Relaxed structures: Pm-3n Nb3Sn(100) on I-43d Sc4C3(100)

2 cells of Nb3Sn(100) on 1 of Sc4C3(100), with [01-1] along [001]; the film is strained by −3.9% and −3.9% in the plane and +3.1% along its normal. The learned potential PET-MAD placed the film on the substrate, for up to three pairs of terminations. DFT then relaxed up to 6 Å on each side of the interface, with the rest of the substrate held and the rest of the film rigid, and the same atoms of each slab alone.

The interface (39 C, 30 Nb, 52 Sc and 10 Sn atoms), relaxed in r2SCAN+rVV10:
131
Lattice="7.1939 0 0 0 7.1939 0 0 0 50.4" pbc="T T F"
Sc 4.596 5.799 7.104
Sc 6.258 2.552 7.573
C 6.369 4.834 7.647
C 5.186 0.572 7.983
Sc 0.075 6.89 8.251
Sc 3.023 0.51 8.6
C 0.979 1.895 8.606
C 2.951 5.465 8.774
Sc 3.402 3.326 9.208
Sc 0.572 4.153 9.239
C 5.487 3.534 9.981
Sc 5.117 5.691 10.118
Sc 5.674 1.403 10.283
C 0.059 6.432 10.484
C 3.502 1.034 10.657
Sc 1.334 1.522 10.895
Sc 2.224 5.861 10.968
C 1.806 3.689 11.366
Sc 3.946 3.263 12.036
Sc 6.796 3.943 12.019
C 6.366 1.784 12.433
C 4.542 5.431 12.353
Sc 3.958 0.361 12.738
Sc 6.833 6.833 12.738
C 1.798 0 13.276
Sc 1.437 2.16 13.814
Sc 2.16 5.034 13.814
C 3.597 2.698 14.175
C 0 4.496 14.175
Sc 5.757 2.16 14.536
Sc 5.034 5.034 14.536
C 5.395 0 15.074
Sc 3.236 0.361 15.613
Sc 0.361 6.833 15.613
C 0.899 1.798 15.974
C 2.698 5.395 15.974
Sc 3.236 3.236 16.335
Sc 0.361 3.958 16.335
C 5.395 3.597 16.873
Sc 5.757 1.437 17.411
Sc 5.034 5.757 17.411
C 3.597 0.899 17.772
C 0 6.295 17.772
Sc 1.437 1.437 18.133
Sc 2.16 5.757 18.133
C 1.798 3.597 18.671
Sc 3.958 3.236 19.209
Sc 6.833 3.958 19.209
C 6.295 1.798 19.571
C 4.496 5.395 19.571
Sc 3.958 0.361 19.932
Sc 6.833 6.833 19.932
C 1.798 0 20.47
Sc 1.437 2.16 21.008
Sc 2.16 5.034 21.008
C 3.597 2.698 21.369
C 0 4.496 21.369
Sc 5.757 2.16 21.73
Sc 5.034 5.034 21.73
C 5.395 0 22.268
Sc 3.236 0.361 22.806
Sc 0.361 6.833 22.806
C 0.899 1.798 23.167
C 2.698 5.395 23.167
Sc 3.236 3.236 23.529
Sc 0.361 3.958 23.529
C 5.395 3.597 24.067
Sc 5.757 1.437 24.605
Sc 5.034 5.757 24.605
C 3.593 0.896 24.949
C 7.183 6.337 24.977
Sc 1.445 1.449 25.301
Sc 2.139 5.77 25.255
C 1.793 3.61 25.882
Sc 6.769 4.015 26.432
Sc 3.973 3.171 26.482
C 6.255 1.859 26.798
C 4.523 5.335 26.777
Sc 3.971 0.267 27.093
Sc 6.781 6.91 27.144
C 1.795 0.016 27.708
Sc 2.199 4.909 27.908
Sc 1.257 2.195 28.094
C 0.11 4.397 28.602
C 3.341 3.016 28.79
C 5.201 0.118 29.083
Sc 5.798 2.349 29.085
Sc 4.94 5.103 29.095
Sc 3.159 0.817 29.771
Sc 0.762 6.396 29.756
C 0.605 1.674 30.412
Nb 1.996 3.53 30.589
Nb 5.845 0.157 31.033
Nb 6.748 2.714 32.281
Nb 3.163 6.227 32.262
Nb 1.344 0.935 32.396
Sn 4.013 1.885 32.371
Nb 4.895 4.611 32.444
Sn 0.403 5.419 32.427
Nb 2.239 3.665 33.64
Nb 5.807 0.08 33.772
Nb 3.16 0.995 35.101
Sn 0.43 1.872 35.092
Nb 4.874 2.735 35.096
Nb 6.74 4.589 35.109
Sn 4.004 5.458 35.122
Nb 1.282 6.315 35.104
Nb 2.22 3.644 36.442
Nb 5.818 0.062 36.453
Nb 1.304 0.976 37.834
Sn 4.022 1.856 37.831
Nb 6.738 2.736 37.831
Nb 4.901 4.573 37.834
Sn 0.425 5.453 37.831
Nb 3.141 6.333 37.831
Nb 5.819 0.058 39.195
Nb 2.223 3.655 39.195
Sn 0.424 1.857 40.462
Sn 4.021 5.453 40.462
Nb 3.137 0.974 40.586
Nb 4.904 2.74 40.585
Nb 6.734 4.571 40.586
Nb 1.307 6.337 40.585
Nb 5.818 0.059 41.97
Nb 2.221 3.656 41.97
Nb 1.265 1.013 43.075
Nb 6.775 2.699 43.072
Nb 4.862 4.61 43.075
Nb 3.178 6.296 43.072
Sn 4.02 1.857 43.357
Sn 0.423 5.454 43.357

The strained slab of Pm-3n Nb3Sn(100) alone (30 Nb and 10 Sn atoms), relaxed in r2SCAN+rVV10:
40
Lattice="7.1939 0 0 0 7.1939 0 0 0 25.6" pbc="T T F"
Nb 6.364 0.634 6.629
Nb 1.615 3.078 6.631
Sn 3.987 1.852 7.716
Sn 0.389 5.45 7.715
Nb 4.812 4.622 7.968
Nb 3.159 6.276 7.968
Nb 1.308 0.935 8.181
Nb 6.664 2.773 8.184
Nb 5.756 0.025 9.166
Nb 2.217 3.68 9.167
Nb 3.131 0.99 10.616
Nb 4.841 2.717 10.615
Nb 6.718 4.595 10.616
Nb 1.252 6.305 10.614
Sn 3.986 5.45 10.696
Sn 0.389 1.853 10.752
Nb 5.781 0.052 11.998
Nb 2.189 3.654 11.998
Nb 1.268 0.974 13.375
Sn 3.986 1.853 13.373
Nb 6.702 2.734 13.373
Nb 4.865 4.571 13.375
Sn 0.389 5.45 13.373
Nb 3.105 6.331 13.373
Nb 5.784 0.056 14.736
Nb 2.187 3.653 14.736
Sn 0.388 1.854 16.003
Sn 3.986 5.451 16.003
Nb 3.101 0.972 16.127
Nb 4.868 2.738 16.126
Nb 6.698 4.569 16.127
Nb 1.271 6.335 16.126
Nb 5.782 0.057 17.511
Nb 2.185 3.654 17.511
Nb 1.229 1.011 18.616
Nb 6.739 2.697 18.613
Nb 4.826 4.608 18.616
Nb 3.142 6.294 18.613
Sn 3.984 1.855 18.898
Sn 0.387 5.452 18.898

The interface (39 C, 30 Nb, 52 Sc and 10 Sn atoms), relaxed in r2SCAN+rVV10:
131
Lattice="7.1939 0 0 0 7.1939 0 0 0 50.4" pbc="T T F"
Sc 4.596 5.799 6.778
Sc 6.258 2.552 7.247
C 6.369 4.834 7.321
C 5.186 0.572 7.656
Sc 0.075 6.89 7.924
Sc 3.023 0.51 8.274
C 0.979 1.895 8.279
C 2.951 5.465 8.447
Sc 3.402 3.326 8.882
Sc 0.572 4.153 8.912
C 5.487 3.534 9.655
Sc 5.117 5.691 9.792
Sc 5.674 1.403 9.957
C 0.059 6.432 10.158
C 3.502 1.034 10.331
Sc 1.334 1.522 10.569
Sc 2.224 5.861 10.641
C 1.806 3.689 11.039
Sc 3.946 3.263 11.709
Sc 6.796 3.943 11.692
C 4.542 5.431 12.026
C 6.366 1.784 12.106
Sc 3.958 0.361 12.411
Sc 6.833 6.833 12.411
C 1.798 0 12.949
Sc 1.437 2.16 13.487
Sc 2.16 5.034 13.487
C 3.597 2.698 13.849
C 0 4.496 13.849
Sc 5.757 2.16 14.21
Sc 5.034 5.034 14.21
C 5.395 0 14.748
Sc 3.236 0.361 15.286
Sc 0.361 6.833 15.286
C 0.899 1.798 15.647
C 2.698 5.395 15.647
Sc 3.236 3.236 16.008
Sc 0.361 3.958 16.008
C 5.395 3.597 16.546
Sc 5.757 1.437 17.084
Sc 5.034 5.757 17.084
C 3.597 0.899 17.445
C 0 6.295 17.445
Sc 1.437 1.437 17.807
Sc 2.16 5.757 17.807
C 1.798 3.597 18.345
Sc 3.958 3.236 18.883
Sc 6.833 3.958 18.883
C 6.295 1.798 19.244
C 4.496 5.395 19.244
Sc 3.958 0.361 19.605
Sc 6.833 6.833 19.605
C 1.798 0 20.143
Sc 1.437 2.16 20.681
Sc 2.16 5.034 20.681
C 3.597 2.698 21.042
C 0 4.496 21.042
Sc 5.757 2.16 21.404
Sc 5.034 5.034 21.404
C 5.395 0 21.942
Sc 3.236 0.361 22.48
Sc 0.361 6.833 22.48
C 0.899 1.798 22.841
C 2.698 5.395 22.841
Sc 3.236 3.236 23.202
Sc 0.361 3.958 23.202
C 5.395 3.597 23.74
Sc 5.757 1.437 24.278
Sc 5.034 5.757 24.278
C 3.612 0.86 24.645
C 7.189 6.287 24.6
Sc 1.472 1.435 24.956
Sc 2.148 5.765 24.977
C 1.811 3.606 25.576
Sc 4.024 3.192 26.118
Sc 6.817 3.982 26.142
C 6.289 1.823 26.447
C 4.613 5.345 26.494
Sc 6.767 6.848 26.683
Sc 3.973 0.279 26.891
C 1.778 7.112 27.257
Sc 1.415 2.138 27.66
Sc 2.296 4.965 27.73
C 3.542 2.729 28.273
C 0.16 4.38 28.41
Sc 5.789 2.079 28.737
Sc 5.066 4.955 28.853
C 5.268 7.133 29.025
Sc 0.323 6.785 29.262
Sc 3.046 0.799 29.707
C 0.785 1.726 29.702
Nb 1.27 3.781 30.114
Nb 5.36 7.09 31.42
Sn 4.483 2.666 31.493
Nb 0.118 1.726 31.674
Nb 3.558 5.335 31.723
Sn 0.967 6.195 31.832
Nb 6.264 4.442 32.669
Nb 2.805 0.857 32.86
Nb 5.479 1.814 34.229
Sn 1.006 2.71 34.27
Nb 3.751 3.581 34.313
Sn 4.622 6.29 34.282
Nb 0.094 7.16 34.346
Nb 1.945 5.42 34.385
Nb 2.782 0.871 35.599
Nb 6.378 4.46 35.569
Nb 0.124 1.781 37.002
Sn 4.601 2.661 37.003
Nb 1.884 3.543 37.002
Nb 3.721 5.378 37.002
Sn 1.004 6.258 37.003
Nb 5.481 7.14 37.002
Nb 2.802 0.864 38.366
Nb 6.399 4.461 38.366
Sn 1.005 2.663 39.664
Nb 3.721 3.543 39.749
Sn 4.602 6.26 39.664
Nb 0.124 7.14 39.749
Nb 5.48 1.783 39.752
Nb 1.883 5.38 39.752
Nb 2.801 0.863 41.14
Nb 6.398 4.46 41.14
Nb 0.161 1.821 42.367
Nb 1.843 3.505 42.367
Nb 3.758 5.418 42.367
Nb 5.44 7.102 42.367
Sn 4.597 2.664 42.56
Sn 1 6.26 42.56
Nb 2.794 0.868 43.677
Nb 6.391 4.465 43.677

The strained slab of Pm-3n Nb3Sn(100) alone (30 Nb and 10 Sn atoms), relaxed in r2SCAN+rVV10:
40
Lattice="7.1939 0 0 0 7.1939 0 0 0 25.6" pbc="T T F"
Sn 4.558 2.674 6.623
Sn 0.961 6.271 6.623
Nb 0.113 1.826 6.955
Nb 1.808 3.522 6.956
Nb 3.71 5.423 6.955
Nb 5.405 7.119 6.956
Nb 2.758 0.876 8.009
Nb 6.355 4.473 8.009
Nb 5.431 1.8 9.466
Nb 3.682 3.549 9.463
Nb 1.834 5.397 9.466
Nb 0.085 7.146 9.463
Sn 0.96 2.674 9.574
Sn 4.557 6.271 9.574
Nb 2.758 0.876 10.856
Nb 6.355 4.473 10.856
Nb 0.08 1.794 12.22
Sn 4.556 2.674 12.22
Nb 1.839 3.556 12.219
Nb 3.676 5.391 12.22
Sn 0.959 6.271 12.22
Nb 5.436 7.153 12.219
Nb 2.757 0.877 13.583
Nb 6.354 4.474 13.583
Sn 0.96 2.676 14.881
Sn 4.557 6.273 14.881
Nb 5.435 1.796 14.969
Nb 3.676 3.557 14.966
Nb 1.838 5.393 14.969
Nb 0.079 7.153 14.966
Nb 2.756 0.876 16.358
Nb 6.353 4.473 16.358
Nb 0.116 1.834 17.584
Nb 1.798 3.519 17.584
Nb 3.713 5.431 17.584
Nb 5.395 7.115 17.584
Sn 4.553 2.677 17.777
Sn 0.956 6.274 17.777
Nb 2.749 0.881 18.895
Nb 6.346 4.478 18.895
